Relaxed structures from a DFT study of the intrinsic stacking fault on (111) in a random zinc-blende Ga0.5In0.5Sb alloy

They can include metastable forms and reference structures, such as a clean host or a free molecule. Learned potentials proposed many of the starting structures, and made any amorphous part.

The alloy (36 Ga, 36 In and 72 Sb atoms), relaxed in r2SCAN:
144
Lattice="13.4593 -7.7707 0 0 15.5415 0 -2.2432 1.2951 22.0084" pbc="T T T"
Ga 6.726 -1.253 0.437
Ga 4.563 2.541 0.448
Ga 8.909 2.48 0.409
In 0.059 2.609 0.437
In 0.009 10.295 0.444
In 8.902 -5.093 0.516
In 2.299 -1.259 0.453
Ga 11.16 -1.258 0.474
In 6.691 6.438 0.502
Ga 2.27 6.47 0.512
In 11.225 6.475 0.509
Ga 4.493 10.395 0.455
Sb 11.093 -1.243 3.148
Sb 4.498 2.449 3.139
Sb 8.94 2.46 3.096
Sb 6.665 -1.32 3.168
Sb 2.371 6.522 3.179
Sb 4.586 10.335 3.156
Sb 2.215 -1.166 3.298
Sb -0.012 2.522 3.259
Sb 6.775 6.567 3.34
Sb 11.222 6.631 3.333
Sb 0.044 10.399 3.259
Sb 8.834 10.35 3.346
Ga 8.879 -0.044 4.03
Ga 6.673 -3.852 4.118
Ga 4.479 -0.027 4.13
In 6.717 3.859 4.121
In 11.159 3.903 4.104
Ga 4.533 7.811 4.119
In 11.171 -3.874 4.166
Ga -0.003 0.056 4.214
In 2.285 3.875 4.181
In -0.001 7.741 4.163
Ga 8.985 7.83 4.198
In 2.344 11.699 4.186
Sb 8.938 -0.008 6.693
Sb 6.604 -3.812 6.795
Sb 4.346 -0.041 6.829
Sb 4.416 7.713 6.809
Sb 0.014 0.149 6.876
Sb 6.613 3.942 6.926
Sb 11.209 3.874 6.907
Sb 9.109 7.884 6.86
Sb 11.32 -3.873 6.98
Sb 2.263 3.907 7.027
Sb 0.096 7.66 6.993
Sb 2.356 11.57 6.998
Ga 11.281 -6.396 7.814
Ga 4.477 -2.553 7.789
In 8.939 -2.594 7.821
In 11.204 1.223 7.821
Ga 2.229 1.341 7.762
In 6.673 1.26 7.789
Ga 4.462 5.221 7.8
Ga 2.281 8.996 7.768
In 6.713 9.068 7.772
In 0.051 13.007 7.771
Ga 0.035 5.138 7.904
In 8.945 5.233 7.857
Sb 2.152 1.401 10.43
Sb 2.276 9.028 10.416
Sb 11.22 -6.36 10.503
Sb 4.625 -2.499 10.468
Sb 4.633 5.252 10.473
Sb 6.818 1.209 10.607
Sb 11.055 1.184 10.641
Sb -0.139 5.139 10.577
Sb 6.888 8.966 10.602
Sb 0.002 12.975 10.569
Sb 8.915 -2.624 10.668
Sb 8.921 5.082 10.675
Ga -0.025 2.604 11.435
In 4.508 2.598 11.445
In 2.244 6.4 11.428
In -0.038 10.299 11.395
In 4.56 10.361 11.397
Ga 9.003 -5.191 11.451
Ga 11.112 -1.352 11.492
Ga 6.761 -1.283 11.507
In 2.298 -1.218 11.465
Ga 8.925 2.54 11.54
Ga 6.797 6.437 11.517
In 11.19 6.543 11.516
Sb 0.12 2.544 14.145
Sb 8.968 10.23 14.122
Sb 11.034 -1.271 14.157
Sb 6.658 -1.181 14.178
Sb 8.864 2.56 14.216
Sb 2.24 6.288 14.237
Sb 6.862 6.367 14.205
Sb 4.458 10.319 14.204
Sb 0.009 10.368 14.196
Sb 2.281 -1.114 14.291
Sb 4.503 2.599 14.287
Sb 11.291 6.614 14.325
In 6.733 -3.856 15.095
In 11.237 -3.938 15.085
Ga 8.864 0.036 15.068
Ga 2.282 3.786 15.132
Ga 6.705 3.846 15.137
In -0.047 7.707 15.08
In 4.526 7.658 15.148
Ga 9.01 7.744 15.092
Ga 0.057 0.074 15.184
Ga 4.501 0.075 15.182
In 11.182 3.912 15.157
In 2.251 11.751 15.162
Sb 8.84 0.082 17.751
Sb 2.341 3.77 17.817
Sb 6.667 3.811 17.828
Sb 9.07 7.837 17.76
Sb 11.209 -3.988 17.906
Sb 0.068 0.039 17.881
Sb 4.485 0.014 17.874
Sb -0.018 7.732 17.874
Sb 6.558 11.732 17.911
Sb 11.355 3.968 17.971
Sb 4.485 7.583 17.958
Sb 2.258 11.787 17.969
Ga 11.272 9.023 18.702
In 8.916 -2.553 18.79
Ga 4.429 -2.487 18.825
Ga 2.296 1.278 18.766
Ga 6.669 1.288 18.765
In 11.167 1.288 18.827
Ga 4.49 5.042 18.791
In 0.07 5.101 18.833
In 8.953 5.2 18.782
In 2.247 9.086 18.837
In 6.738 9.061 18.772
Ga 0.071 13.043 18.815
Sb 11.228 9.051 21.379
Sb 4.364 -2.479 21.52
Sb 6.722 1.253 21.497
Sb 2.359 1.357 21.473
Sb 4.497 5.052 21.509
Sb 0.078 12.92 21.503
Sb 8.966 -2.458 21.616
Sb 8.84 5.092 21.609
Sb 6.707 9.102 21.574
Sb 11.205 1.116 21.654
Sb 0.187 5.231 21.656
Sb 2.144 9.138 21.656

The alloy (36 Ga, 36 In and 72 Sb atoms), relaxed in r2SCAN:
144
Lattice="13.4593 -7.7707 0 0 15.5415 0 0 -2.5903 22.0091" pbc="T T T"
Ga 13.427 -5.197 0.448
Ga 6.785 -1.305 0.398
In 2.294 -1.227 0.397
Ga 4.545 2.563 0.432
Ga 8.952 -5.134 0.515
Ga 11.139 -1.379 0.468
In 8.906 2.568 0.472
In 13.438 2.602 0.476
In 2.23 6.384 0.503
Ga 6.741 6.436 0.483
In 11.175 6.554 0.528
In 4.543 10.418 0.479
Sb 13.347 -5.161 3.13
Sb 6.724 -1.418 3.102
Sb 11.17 -1.412 3.142
Sb 4.637 2.628 3.118
Sb 8.892 -5.206 3.222
Sb 2.241 -1.34 3.227
Sb 6.831 6.403 3.18
Sb 9.014 2.689 3.314
Sb 2.264 6.494 3.308
Sb 0.003 10.519 3.31
Sb 4.455 10.49 3.317
Sb 11.103 6.462 3.356
Ga 11.135 -3.938 4.026
Ga 6.708 -3.888 4.137
In 8.933 -0.014 4.12
In 13.393 0.034 4.129
In 2.258 3.817 4.145
Ga 6.775 3.895 4.136
Ga 8.919 7.783 4.12
In 13.432 -7.767 4.19
In 4.53 0.004 4.175
Ga 11.23 3.938 4.189
In 4.586 7.799 4.177
Ga 2.235 11.728 4.19
Sb 11.194 -3.896 6.69
Sb 6.587 -3.914 6.831
Sb 6.656 3.813 6.817
Sb 8.848 7.837 6.799
Sb 13.454 -0.005 6.927
Sb 8.847 0.062 6.927
Sb 11.349 3.992 6.854
Sb 2.254 11.811 6.86
Sb 0.108 0.01 6.996
Sb 4.505 0.023 7.025
Sb 2.347 3.763 6.98
Sb 4.6 7.684 6.993
In 11.183 -6.479 7.822
In 8.923 -2.622 7.778
Ga 4.465 -2.541 7.76
Ga 6.699 1.33 7.82
In 0 5.107 7.818
Ga 4.522 5.108 7.762
In 8.954 5.175 7.768
In 2.3 9.13 7.774
Ga 6.72 9.108 7.779
Ga 0.063 13.024 7.809
Ga 2.282 1.253 7.913
In 11.182 1.348 7.862
Sb 4.391 -2.481 10.43
Sb 4.517 5.143 10.409
Sb 6.87 1.371 10.492
Sb 6.864 9.17 10.46
Sb 0.003 13.068 10.495
Sb 9.059 -2.673 10.598
Sb 13.303 -2.695 10.641
Sb 2.105 1.259 10.583
Sb 9.125 5.08 10.597
Sb 2.244 9.096 10.575
Sb 11.16 -6.502 10.668
Sb 11.163 1.197 10.679
Ga 2.216 -1.279 11.432
In 6.75 -1.289 11.447
In 4.481 2.523 11.444
In 2.213 6.416 11.401
In 6.799 6.486 11.378
Ga 11.245 6.466 11.43
Ga 9.003 -5.165 11.503
Ga 13.359 -5.23 11.497
Ga 11.164 -1.349 11.538
Ga 9.044 2.552 11.521
In 13.429 2.665 11.522
In 4.538 10.443 11.477
Sb 2.368 -1.34 14.139
Sb 11.216 6.339 14.095
Sb 13.289 -5.154 14.164
Sb 8.901 -5.073 14.174
Sb 11.101 -1.339 14.215
Sb 9.12 2.476 14.208
Sb 6.702 6.442 14.184
Sb 2.272 6.467 14.205
Sb 6.749 -1.293 14.289
Sb 4.484 2.406 14.254
Sb 0.073 10.505 14.332
Sb 4.519 10.538 14.307
Ga 11.108 -3.866 15.072
In 0.017 -0.058 15.06
Ga 4.529 -0.1 15.134
Ga 8.948 -0.045 15.148
In 13.429 0.017 15.111
In 2.2 3.818 15.135
In 6.786 3.783 15.113
Ga 11.254 3.873 15.106
In 8.988 7.788 15.07
Ga 6.746 -3.815 15.184
In 4.504 7.862 15.188
Ga 2.296 11.743 15.194
Sb 11.081 -3.825 17.758
Sb 4.585 -0.11 17.818
Sb 8.906 -0.071 17.842
Sb 11.307 3.989 17.78
Sb 13.433 -7.871 17.875
Sb 6.735 -3.875 17.874
Sb 6.752 3.72 17.915
Sb 2.227 3.844 17.939
Sb 8.821 7.827 17.882
Sb 0.141 7.85 17.912
Sb 2.3 11.726 17.894
Sb 4.517 7.905 18
In 11.216 1.332 18.719
In 11.156 -6.462 18.817
Ga 4.553 -2.603 18.775
Ga 8.919 -2.604 18.766
In 13.387 -2.577 18.82
In 2.287 1.179 18.833
Ga 6.724 1.2 18.765
In 8.97 5.185 18.839
Ga 2.297 9.171 18.754
Ga 6.724 9.158 18.814
Ga 0.044 12.943 18.757
In 4.529 5.189 18.852
Sb 2.253 9.083 21.418
Sb 13.435 -10.259 21.457
Sb 6.85 -6.397 21.506
Sb 8.989 -2.694 21.492
Sb 4.657 -2.537 21.482
Sb 6.631 1.342 21.472
Sb 11.159 1.345 21.532
Sb 13.32 -2.695 21.641
Sb 11.203 -6.512 21.658
Sb 2.251 1.107 21.658
Sb 4.567 5.125 21.67
Sb 8.845 5.279 21.662

The alloy (36 Ga, 36 In and 72 Sb atoms), relaxed in r2SCAN:
144
Lattice="13.4593 -7.7707 0 0 15.5415 0 2.2432 1.2951 22.0116" pbc="T T T"
In 6.792 -1.257 0.44
Ga 9.002 2.544 0.429
Ga 13.421 2.51 0.444
In 4.568 2.621 0.423
In 4.489 10.314 0.429
In 2.22 14.258 0.435
In 13.393 -5.156 0.496
Ga 11.178 -1.25 0.523
Ga 6.769 6.439 0.459
Ga 2.202 6.49 0.507
In 11.198 6.485 0.52
Ga 8.966 10.38 0.486
Sb 8.96 2.449 3.125
Sb 13.451 2.479 3.124
Sb 6.871 6.498 3.141
Sb 11.133 -1.314 3.228
Sb 4.495 2.529 3.247
Sb 2.132 6.512 3.175
Sb 9.056 10.323 3.18
Sb 4.52 10.4 3.247
Sb 13.325 -5.213 3.334
Sb 6.7 -1.172 3.288
Sb 2.238 14.411 3.279
Sb 11.277 6.59 3.351
Ga 13.375 -0.038 4.039
Ga 11.159 -3.868 4.12
Ga 8.943 -0.017 4.15
In 11.193 3.865 4.089
In 4.509 7.734 4.145
Ga 9.014 7.797 4.12
In 2.201 11.701 4.118
Ga 4.479 0.055 4.182
In 2.203 3.875 4.161
In 6.774 3.878 4.203
Ga 13.486 7.829 4.218
In 6.815 11.697 4.189
Sb 13.427 -0.006 6.7
Sb 11.093 -3.82 6.798
Sb 8.822 -0.038 6.84
Sb 8.897 7.704 6.808
Sb 4.496 0.148 6.855
Sb 11.091 3.942 6.902
Sb 13.602 7.88 6.874
Sb 2.247 11.655 6.916
Sb 2.348 3.891 6.976
Sb 6.748 3.905 7.043
Sb 4.591 7.659 6.979
Sb 6.838 11.57 7.001
Ga 8.962 -2.556 7.784
In 13.428 -2.598 7.818
Ga 6.702 1.337 7.771
In 11.154 1.266 7.783
Ga 2.315 1.372 7.817
Ga 8.949 5.216 7.808
In 13.423 5.224 7.847
In 2.241 8.996 7.811
Ga 6.767 8.994 7.768
In 11.195 9.061 7.769
In 4.543 13.018 7.784
Ga 4.518 5.139 7.901
Sb 6.628 1.395 10.442
Sb 6.758 9.026 10.414
Sb 9.107 -2.496 10.464
Sb 2.25 1.41 10.503
Sb 9.114 5.25 10.481
Sb 11.294 1.21 10.601
Sb 4.343 5.139 10.574
Sb 2.084 8.957 10.634
Sb 11.363 8.966 10.6
Sb 4.486 12.983 10.581
Sb 13.4 -2.626 10.664
Sb 13.398 5.076 10.664
Ga 13.488 -5.197 11.439
Ga 4.46 2.608 11.448
In 6.724 6.4 11.431
In 4.451 10.303 11.395
In 9.036 10.368 11.396
Ga 11.247 -1.283 11.5
In 6.786 -1.223 11.488
Ga 13.407 2.534 11.526
In 8.986 2.596 11.456
Ga 2.139 6.42 11.485
Ga 11.284 6.438 11.511
In 2.202 14.314 11.511
Sb 13.466 -5.322 14.108
Sb 2.073 6.501 14.148
Sb 11.153 -1.183 14.172
Sb 4.617 2.55 14.159
Sb 13.351 2.553 14.199
Sb 6.732 6.296 14.242
Sb 11.359 6.37 14.196
Sb 8.937 10.336 14.202
Sb 4.514 10.375 14.198
Sb 6.775 -1.12 14.317
Sb 8.993 2.6 14.302
Sb 2.311 14.387 14.318
In 11.235 -3.866 15.064
Ga 13.362 0.029 15.059
In 2.262 3.834 15.076
Ga 11.203 3.852 15.126
In 4.442 7.718 15.085
In 9.026 7.672 15.121
Ga 13.494 7.743 15.111
In 2.208 11.679 15.12
Ga 4.536 0.07 15.177
Ga 9.002 0.072 15.195
Ga 6.776 3.801 15.156
In 6.738 11.751 15.224
Sb 13.338 0.075 17.743
Sb 6.836 3.791 17.845
Sb 11.175 3.828 17.814
Sb 13.546 7.835 17.788
Sb 11.065 -3.833 17.874
Sb 4.53 0.034 17.868
Sb 8.991 0.007 17.887
Sb 2.214 3.788 17.895
Sb 8.987 7.603 17.926
Sb 4.456 7.744 17.879
Sb 2.369 11.73 17.926
Sb 6.737 11.783 18.044
Ga 2.287 1.266 18.709
Ga 6.769 1.265 18.707
Ga 11.186 1.31 18.74
In 13.387 -2.554 18.805
Ga 8.967 -2.514 18.82
In 4.524 5.108 18.822
Ga 9.015 5.08 18.777
In 13.461 5.194 18.813
In 2.182 9.074 18.84
In 11.22 9.066 18.822
Ga 4.505 13.039 18.822
In 6.743 9.049 18.859
Sb 2.201 1.314 21.389
Sb 6.748 1.294 21.381
Sb 9.061 -2.625 21.506
Sb 11.338 1.359 21.458
Sb 9.146 5.217 21.487
Sb 4.364 12.874 21.507
Sb 13.331 -2.48 21.641
Sb 4.476 5.286 21.639
Sb 11.128 9.14 21.643
Sb 13.458 5.084 21.654
Sb 6.726 8.891 21.681
Sb 2.213 9.015 21.676

The alloy (36 Ga, 36 In and 72 Sb atoms), relaxed in r2SCAN:
144
Lattice="13.4593 -7.7707 0 0 15.5415 0 0 -2.5903 22.0124" pbc="T T T"
In 4.568 -2.589 0.434
In 2.274 1.332 0.361
Ga 6.743 1.311 0.35
Ga 11.13 1.266 0.449
In 13.449 5.149 0.427
In 11.199 -6.412 0.46
Ga 8.966 -2.552 0.454
Ga 13.42 -2.547 0.506
In 8.882 5.125 0.527
Ga 4.526 5.156 0.465
In 2.249 9.068 0.468
Ga 6.775 9.101 0.464
Sb 6.707 1.419 3.051
Sb 11.163 1.437 3.13
Sb 4.605 5.13 3.149
Sb 8.916 -2.662 3.162
Sb 13.341 -2.656 3.172
Sb 2.228 1.22 3.178
Sb 6.85 9.138 3.157
Sb 11.123 -6.463 3.292
Sb 4.506 -2.688 3.278
Sb 2.274 9.185 3.297
Sb 0.012 12.851 3.259
Sb 8.983 5.211 3.37
Ga 6.729 -3.919 4.129
Ga 11.131 -3.907 4.053
In 8.924 0.023 4.072
In 13.407 0.026 4.089
In 2.256 3.855 4.136
Ga 6.764 3.878 4.118
Ga 11.234 3.916 4.133
In 4.582 7.784 4.133
Ga 8.942 7.8 4.139
In 13.42 -7.811 4.205
In 4.537 0 4.193
Ga 2.251 11.697 4.181
Sb 11.182 -3.879 6.726
Sb 6.583 -3.943 6.836
Sb 6.652 3.786 6.818
Sb 11.359 3.975 6.822
Sb 8.861 7.828 6.826
Sb 8.836 0.076 6.897
Sb 0.006 7.768 6.905
Sb 2.257 11.807 6.864
Sb 0.101 -0.007 7.015
Sb 4.503 0.022 7.047
Sb 2.339 3.79 6.982
Sb 4.606 7.671 6.97
In 11.186 -6.473 7.843
Ga 4.467 -2.55 7.768
In 8.901 -2.607 7.781
In 13.453 -2.648 7.837
Ga 6.697 1.321 7.841
In 11.183 1.336 7.843
Ga 4.529 5.104 7.765
In 8.96 5.15 7.762
In 2.312 9.123 7.769
Ga 6.721 9.087 7.792
Ga 0.059 13.005 7.818
Ga 2.275 1.263 7.901
Sb 4.389 -2.49 10.438
Sb 4.524 5.141 10.412
Sb 6.87 1.359 10.506
Sb 6.862 9.156 10.47
Sb 0.001 13.055 10.502
Sb 9.048 -2.67 10.602
Sb 2.099 1.261 10.576
Sb 9.132 5.07 10.596
Sb 2.249 9.091 10.569
Sb 11.162 -6.506 10.686
Sb 13.302 -2.695 10.657
Sb 11.161 1.191 10.664
Ga 2.212 -1.278 11.427
In 4.477 2.519 11.44
In 2.218 6.417 11.399
In 6.807 6.474 11.39
Ga 11.247 6.46 11.443
Ga 9.001 -5.165 11.502
Ga 13.359 -5.231 11.51
In 6.74 -1.295 11.47
Ga 11.159 -1.346 11.535
Ga 9.046 2.547 11.52
In 13.429 2.65 11.516
In 4.54 10.435 11.485
Sb 2.361 -1.334 14.135
Sb 11.222 6.339 14.111
Sb 8.903 -5.066 14.175
Sb 13.287 -5.146 14.178
Sb 11.099 -1.324 14.21
Sb 4.474 2.413 14.25
Sb 9.115 2.477 14.206
Sb 6.71 6.443 14.196
Sb 2.274 6.493 14.199
Sb 6.737 -1.29 14.31
Sb 0.072 10.501 14.324
Sb 4.527 10.54 14.314
Ga 11.105 -3.847 15.071
In 0.02 -0.051 15.085
Ga 4.512 -0.091 15.143
Ga 8.943 -0.042 15.146
In 13.427 0.021 15.126
In 2.199 3.846 15.118
In 6.777 3.778 15.116
Ga 11.252 3.86 15.103
In 8.996 7.794 15.079
Ga 6.753 -3.817 15.201
In 4.512 7.863 15.199
Ga 2.296 11.741 15.176
Sb 11.077 -3.797 17.757
Sb 4.56 -0.109 17.828
Sb 8.897 -0.076 17.838
Sb 11.303 3.953 17.775
Sb 13.447 -7.874 17.907
Sb 6.743 -3.888 17.895
Sb 6.732 3.704 17.919
Sb 2.223 3.881 17.918
Sb 0.135 7.846 17.931
Sb 8.839 7.824 17.891
Sb 2.298 11.711 17.869
Sb 4.52 7.895 18.013
Ga 4.543 -2.618 18.743
Ga 0.041 12.913 18.724
In 11.171 -6.43 18.794
Ga 8.915 -2.592 18.795
In 13.386 -2.576 18.849
In 2.285 1.24 18.84
Ga 6.715 1.179 18.761
In 11.201 1.304 18.751
In 8.966 5.164 18.797
Ga 6.73 9.136 18.828
Ga 2.298 9.168 18.753
In 4.526 5.188 18.875
Sb 4.604 -2.545 21.417
Sb 13.437 5.185 21.39
Sb 2.286 9.085 21.404
Sb 8.944 -2.595 21.521
Sb 6.615 1.218 21.452
Sb 6.873 9.022 21.504
Sb 11.215 -6.312 21.614
Sb 11.153 1.177 21.562
Sb 8.897 5.195 21.601
Sb 13.331 -2.619 21.671
Sb 2.223 1.474 21.651
Sb 4.612 5.128 21.691

The alloy (36 Ga, 36 In and 72 Sb atoms), relaxed in r2SCAN:
144
Lattice="13.4593 -7.7707 0 0 15.5415 0 2.2432 1.2951 22.0107" pbc="T T T"
In 4.58 -2.564 0.425
Ga 9.005 -2.531 0.434
In 2.272 1.313 0.409
Ga 6.751 1.265 0.396
Ga 4.503 5.149 0.419
In 8.868 5.138 0.44
In 13.437 5.186 0.426
In 2.227 9.022 0.44
In 11.224 -6.414 0.519
Ga 13.416 -2.54 0.52
Ga 11.122 1.205 0.48
Ga 6.781 9.075 0.459
Sb 9.078 -2.524 3.133
Sb 6.742 1.192 3.124
Sb 4.491 5.126 3.086
Sb 6.837 9.051 3.147
Sb 13.359 -2.57 3.201
Sb 2.252 1.174 3.244
Sb 11.14 1.205 3.18
Sb 13.423 5.344 3.249
Sb 8.934 5.312 3.25
Sb 2.109 9.017 3.262
Sb 4.52 13.057 3.261
Sb 11.257 9.108 3.369
Ga 11.192 -3.843 4.109
Ga 4.514 0.038 4.122
Ga 8.937 -0.036 4.094
Ga 13.358 -0.039 4.062
In 2.214 3.855 4.119
In 11.183 3.887 4.115
In 4.504 7.741 4.129
Ga 9.005 7.82 4.145
In 2.212 11.698 4.147
In 6.819 11.686 4.148
In 6.731 3.843 4.196
Ga 13.487 7.827 4.195
Sb 13.417 -0.005 6.732
Sb 11.107 -3.81 6.803
Sb 8.805 -0.052 6.81
Sb 4.51 0.156 6.822
Sb 8.9 7.701 6.839
Sb 11.091 3.951 6.933
Sb 13.603 7.88 6.866
Sb 2.345 3.891 6.952
Sb 6.727 3.891 7.046
Sb 4.595 7.665 6.978
Sb 6.848 11.564 6.979
Sb 2.268 11.662 6.951
Ga 8.966 -2.558 7.78
In 13.437 -2.598 7.839
Ga 6.703 1.328 7.774
In 11.131 1.261 7.784
Ga 2.322 1.371 7.796
Ga 8.933 5.208 7.818
In 2.243 8.997 7.827
Ga 6.768 8.999 7.779
In 11.202 9.067 7.779
In 4.57 13.033 7.783
Ga 4.508 5.142 7.896
In 13.435 5.229 7.863
Sb 6.632 1.391 10.442
Sb 6.759 9.034 10.423
Sb 9.107 -2.498 10.461
Sb 2.252 1.409 10.486
Sb 9.105 5.247 10.491
Sb 11.288 1.212 10.603
Sb 4.338 5.143 10.571
Sb 2.085 8.96 10.648
Sb 11.37 8.965 10.608
Sb 4.498 12.988 10.581
Sb 13.408 -2.627 10.682
Sb 13.405 5.083 10.678
Ga 13.494 -5.201 11.445
Ga 4.457 2.606 11.429
In 6.717 6.406 11.433
In 4.451 10.309 11.404
In 9.043 10.366 11.402
Ga 11.244 -1.284 11.496
In 6.792 -1.221 11.494
Ga 13.402 2.537 11.532
In 8.982 2.594 11.467
Ga 2.142 6.425 11.504
Ga 11.28 6.434 11.517
In 2.214 14.319 11.513
Sb 13.463 -5.328 14.113
Sb 4.604 2.543 14.135
Sb 11.141 -1.187 14.167
Sb 13.341 2.555 14.209
Sb 6.716 6.295 14.243
Sb 11.354 6.36 14.203
Sb 2.068 6.507 14.169
Sb 8.945 10.321 14.209
Sb 4.513 10.374 14.207
Sb 6.77 -1.121 14.32
Sb 8.979 2.591 14.31
Sb 2.316 14.387 14.323
In 11.236 -3.863 15.072
Ga 13.344 0.031 15.061
In 2.262 3.833 15.068
Ga 6.753 3.794 15.135
Ga 11.187 3.843 15.142
In 4.44 7.723 15.115
In 9.019 7.655 15.13
Ga 13.495 7.735 15.111
In 2.208 11.679 15.127
Ga 4.539 0.079 15.185
Ga 8.995 0.064 15.203
In 6.75 11.749 15.213
Sb 13.316 0.081 17.744
Sb 6.799 3.784 17.817
Sb 11.147 3.817 17.834
Sb 13.554 7.824 17.786
Sb 11.086 -3.815 17.884
Sb 8.986 -0.001 17.898
Sb 4.545 0.053 17.881
Sb 2.232 3.786 17.885
Sb 8.99 7.584 17.936
Sb 4.472 7.76 17.914
Sb 2.387 11.739 17.934
Sb 6.768 11.793 18.028
Ga 2.288 1.268 18.71
Ga 6.787 1.282 18.735
In 13.424 -2.549 18.795
Ga 11.159 1.301 18.771
Ga 8.956 5.048 18.77
In 4.518 5.117 18.842
In 13.453 5.173 18.788
In 2.166 9.077 18.812
In 11.226 9.069 18.782
Ga 4.544 13.055 18.791
Ga 8.982 -2.514 18.853
In 6.775 9.077 18.855
Sb 2.222 1.318 21.374
Sb 6.844 1.354 21.408
Sb 4.525 12.962 21.45
Sb 9.132 -2.636 21.535
Sb 11.187 1.288 21.489
Sb 8.843 5.063 21.465
Sb 13.474 -2.445 21.617
Sb 15.558 1.246 21.629
Sb 13.404 5.025 21.607
Sb 11.169 9.105 21.583
Sb 4.445 5.334 21.654
Sb 6.856 9.008 21.665

The alloy (36 Ga, 36 In and 72 Sb atoms), relaxed in r2SCAN:
144
Lattice="13.4593 -7.7707 0 0 15.5415 0 -2.2432 1.2951 22.0113" pbc="T T T"
In 11.221 -6.423 0.447
In 4.579 -2.569 0.404
Ga 8.958 -2.539 0.441
Ga 11.116 1.213 0.45
In 2.266 1.321 0.441
Ga 6.727 1.264 0.394
Ga 4.493 5.188 0.446
In 2.253 9.033 0.444
In 8.874 5.147 0.457
Ga -0.021 5.231 0.462
Ga 6.756 9.094 0.522
In -0.007 12.958 0.454
Sb 8.863 -2.563 3.143
Sb 6.672 1.205 3.12
Sb 11.07 1.225 3.132
Sb -0.007 5.138 3.117
Sb 4.485 5.3 3.122
Sb 4.599 -2.528 3.241
Sb 6.763 9.125 3.243
Sb 2.262 1.174 3.284
Sb 8.925 5.328 3.27
Sb 2.338 9.045 3.268
Sb 11.248 8.961 3.271
Sb 0.038 13.059 3.286
Ga 8.878 -0.037 4.018
Ga 6.728 -3.857 4.108
In 11.165 -3.896 4.125
Ga 4.497 -0.029 4.143
In 6.687 3.869 4.11
In 11.186 3.892 4.102
Ga 4.55 7.794 4.106
Ga 8.985 7.843 4.14
Ga 0.015 0.024 4.196
In 2.276 3.878 4.177
In -0.025 7.747 4.15
In 2.326 11.692 4.21
Sb 8.938 -0.01 6.699
Sb 6.64 -3.834 6.801
Sb 4.344 -0.048 6.846
Sb 4.434 7.683 6.811
Sb 9.11 7.88 6.825
Sb 0.015 0.146 6.875
Sb 6.594 3.941 6.926
Sb 11.239 3.868 6.917
Sb 11.314 -3.878 6.956
Sb 2.249 3.911 7.034
Sb 0.089 7.672 6.992
Sb 2.361 11.57 7.028
Ga 11.275 -6.4 7.797
Ga 4.502 -2.566 7.785
In 8.952 -2.594 7.839
In 11.198 1.223 7.842
Ga 2.224 1.342 7.77
In 6.672 1.26 7.794
Ga 4.452 5.208 7.829
In 8.949 5.224 7.823
Ga 2.293 8.985 7.759
In 6.722 9.049 7.783
In 0.062 13.014 7.809
Ga 0.02 5.144 7.893
Sb 2.149 1.4 10.438
Sb 2.281 9.021 10.409
Sb 11.217 -6.361 10.486
Sb 4.633 -2.503 10.465
Sb 4.625 5.246 10.498
Sb 6.814 1.211 10.611
Sb -0.149 5.142 10.569
Sb 6.887 8.96 10.61
Sb 0.001 12.981 10.601
Sb 8.922 -2.623 10.684
Sb 11.055 1.188 10.66
Sb 8.92 5.08 10.651
Ga 9.008 -5.198 11.447
Ga -0.031 2.605 11.427
In 2.231 6.4 11.434
In -0.025 10.295 11.399
In 4.558 10.359 11.399
Ga 6.764 -1.283 11.507
Ga 11.117 -1.348 11.51
In 2.309 -1.22 11.475
Ga 8.919 2.545 11.541
In 4.505 2.591 11.467
Ga 6.805 6.428 11.514
In 11.175 6.55 11.516
Sb 0.12 2.545 14.135
Sb 8.982 10.216 14.115
Sb 11.046 -1.264 14.175
Sb 6.662 -1.184 14.176
Sb 8.859 2.561 14.217
Sb 2.233 6.293 14.243
Sb 6.878 6.356 14.202
Sb 4.464 10.318 14.206
Sb 0.032 10.367 14.202
Sb 2.289 -1.12 14.303
Sb 4.503 2.59 14.31
Sb 11.285 6.619 14.324
In 6.754 -3.864 15.07
In 11.237 -3.937 15.08
Ga 8.863 0.035 15.069
Ga 2.274 3.791 15.131
In 11.188 3.91 15.122
In 4.539 7.65 15.12
In -0.042 7.72 15.122
Ga 9.007 7.741 15.121
Ga 0.056 0.077 15.171
Ga 4.508 0.063 15.204
Ga 6.702 3.846 15.156
In 2.266 11.75 15.196
Sb 8.827 0.089 17.753
Sb 2.316 3.78 17.813
Sb 9.053 7.837 17.798
Sb 11.194 -3.98 17.899
Sb 4.488 -0.003 17.899
Sb 0.053 0.052 17.865
Sb 6.652 3.821 17.852
Sb 11.349 3.975 17.928
Sb 4.496 7.577 17.926
Sb -0.019 7.76 17.92
Sb 6.592 11.724 17.879
Sb 2.268 11.794 18.009
Ga 2.288 1.279 18.733
Ga 11.263 9.036 18.707
Ga 4.483 -2.524 18.835
In 8.922 -2.541 18.805
Ga 6.66 1.299 18.777
In 11.141 1.318 18.819
In 0.04 5.111 18.833
Ga 4.459 5.051 18.793
In 8.962 5.185 18.791
In 2.292 9.082 18.838
In 6.713 9.073 18.794
Ga 0.048 13.058 18.78
Sb 11.212 -6.461 21.369
Sb 2.339 1.356 21.406
Sb 0.035 12.966 21.438
Sb 4.631 -2.649 21.514
Sb 6.685 1.286 21.494
Sb 4.347 5.077 21.494
Sb 8.97 -2.427 21.628
Sb 11.085 1.266 21.634
Sb 8.926 5.041 21.61
Sb -0.019 5.331 21.641
Sb 2.38 9.022 21.646
Sb 6.644 9.114 21.597
